Relaxed structures: CsBa2PBr2

In CsBa2PBr2, every Br atom was replaced by Cl or I. Each began in the structure of CsBa2PBr2, and the atoms and the lattice relaxed within its symmetry.

CsBa2PBr2 (P-6m2), relaxed in PBEsol+D3(BJ) (GPAW):
{"group": "P-6m2", "cell": {"a": 4.49, "c": 12.66}, "sites": [["Ba", "2h", "1/3", "2/3", 0.139], ["Br", "2i", "2/3", "1/3", 0.3172], ["Cs", "1d", "1/3", "2/3", 0.5], ["P", "1a", 0, 0, 0]]}

CsBa2PBr2 (P-6m2), relaxed in LAK (VASP):
{"group": "P-6m2", "cell": {"a": 4.654, "c": 13.039}, "sites": [["Ba", "2h", "1/3", "2/3", 0.1372], ["Br", "2i", "2/3", "1/3", 0.3167], ["Cs", "1d", "1/3", "2/3", 0.5], ["P", "1a", 0, 0, 0]]}

CsBa2PCl2 (P-6m2), relaxed in LDA (VASP):
{"group": "P-6m2", "cell": {"a": 4.435, "c": 12.02}, "sites": [["Ba", "2h", "1/3", "2/3", 0.1464], ["Cl", "2i", "2/3", "1/3", 0.3209], ["Cs", "1d", "1/3", "2/3", 0.5], ["P", "1a", 0, 0, 0]]}

CsBa2PCl2 (P-6m2), relaxed in PBEsol+D3(BJ) (GPAW):
{"group": "P-6m2", "cell": {"a": 4.433, "c": 12.115}, "sites": [["Ba", "2h", "1/3", "2/3", 0.1466], ["Cl", "2i", "2/3", "1/3", 0.3213], ["Cs", "1d", "1/3", "2/3", 0.5], ["P", "1a", 0, 0, 0]]}

CsBa2PCl2 (P-6m2), relaxed in LAK (VASP):
{"group": "P-6m2", "cell": {"a": 4.586, "c": 12.445}, "sites": [["Ba", "2h", "1/3", "2/3", 0.1449], ["Cl", "2i", "2/3", "1/3", 0.3208], ["Cs", "1d", "1/3", "2/3", 0.5], ["P", "1a", 0, 0, 0]]}

CsBa2PI2 (P-6m2), relaxed in PBEsol+D3(BJ) (GPAW):
{"group": "P-6m2", "cell": {"a": 4.557, "c": 13.488}, "sites": [["Ba", "2h", "1/3", "2/3", 0.1289], ["Cs", "1d", "1/3", "2/3", 0.5], ["I", "2i", "2/3", "1/3", 0.3115], ["P", "1a", 0, 0, 0]]}

CsBa2PI2 (P-6m2), relaxed in LAK (VASP):
{"group": "P-6m2", "cell": {"a": 4.751, "c": 13.962}, "sites": [["Ba", "2h", "1/3", "2/3", 0.1268], ["Cs", "1d", "1/3", "2/3", 0.5], ["I", "2i", "2/3", "1/3", 0.3111], ["P", "1a", 0, 0, 0]]}

CsBa2PI2 (P-6m2), held on the lattice of CsBa2PBr2, relaxed in LDA (VASP):
{"group": "P-6m2", "cell": {"a": 4.495, "c": 12.57}, "sites": [["Ba", "2h", "1/3", "2/3", 0.131], ["Cs", "1d", "1/3", "2/3", 0.5], ["I", "2i", "2/3", "1/3", 0.3122], ["P", "1a", 0, 0, 0]]}

CsBa2PI2 (P-6m2), held on the lattice of CsBa2PBr2, relaxed in PBEsol+D3(BJ) (GPAW):
{"group": "P-6m2", "cell": {"a": 4.49, "c": 12.66}, "sites": [["Ba", "2h", "1/3", "2/3", 0.1321], ["Cs", "1d", "1/3", "2/3", 0.5], ["I", "2i", "2/3", "1/3", 0.3131], ["P", "1a", 0, 0, 0]]}

CsBa2PI2 (P-6m2), held on the lattice of CsBa2PBr2, relaxed in LAK (VASP):
{"group": "P-6m2", "cell": {"a": 4.654, "c": 13.041}, "sites": [["Ba", "2h", "1/3", "2/3", 0.1306], ["Cs", "1d", "1/3", "2/3", 0.5], ["I", "2i", "2/3", "1/3", 0.3126], ["P", "1a", 0, 0, 0]]}
